Relaxed crystal structures

Ca2Sn (Pnma), relaxed in HSE06:
{"group": "Pnma", "cell": {"a": 7.98, "b": 5.063, "c": 9.58}, "sites": [["Ca", "4c", 0.0226, 0.25, 0.1828], ["Ca", "4c", 0.156, 0.25, 0.5698], ["Sn", "4c", 0.251, 0.25, 0.8898]]}

Ra2Ge (Pnma), relaxed in HSE06:
{"group": "Pnma", "cell": {"a": 8.813, "b": 5.609, "c": 10.506}, "sites": [["Ra", "4c", 0.0195, 0.25, 0.1679], ["Ra", "4c", 0.1434, 0.25, 0.5816], ["Ge", "4c", 0.249, 0.25, 0.8985]]}

Ra2Si (Pnma), relaxed in HSE06:
{"group": "Pnma", "cell": {"a": 8.746, "b": 5.566, "c": 10.436}, "sites": [["Ra", "4c", 0.019, 0.25, 0.1674], ["Ra", "4c", 0.1431, 0.25, 0.5817], ["Si", "4c", 0.2486, 0.25, 0.8989]]}

Ra2Sn (Pnma), relaxed in HSE06:
{"group": "Pnma", "cell": {"a": 9.15, "b": 5.804, "c": 10.996}, "sites": [["Ra", "4c", 0.0216, 0.25, 0.1732], ["Ra", "4c", 0.1482, 0.25, 0.5768], ["Sn", "4c", 0.2484, 0.25, 0.8939]]}
